Relaxed crystal structures

MgPd2 (Pnma), relaxed in r2SCAN:
{"group": "Pnma", "cell": {"a": 5.468, "b": 4.14, "c": 8.107}, "sites": [["Mg", "4c", 0.3347, 0.25, 0.0977], ["Pd", "4c", 0.8438, 0.25, 0.0731], ["Pd", "4c", 0.9284, 0.25, 0.7364]]}

Mg3Pd (P63/mmc), relaxed in r2SCAN:
{"group": "P6_3/mmc", "cell": {"a": 4.633, "c": 8.348}, "sites": [["Pd", "2c", "1/3", "2/3", 0.25], ["Mg", "2b", 0, 0, 0.25], ["Mg", "4f", "1/3", "2/3", 0.5761]]}

MgPd (P4/mmm), relaxed in r2SCAN:
{"group": "P4/mmm", "cell": {"a": 3.051, "c": 3.367}, "sites": [["Mg", "1a", 0, 0, 0], ["Pd", "1d", 0.5, 0.5, 0.5]]}

MgPd (P4/mmm), relaxed in r2SCAN:
{"group": "P4/mmm", "cell": {"a": 3.204, "c": 3.056}, "sites": [["Mg", "1a", 0, 0, 0], ["Pd", "1d", 0.5, 0.5, 0.5]]}
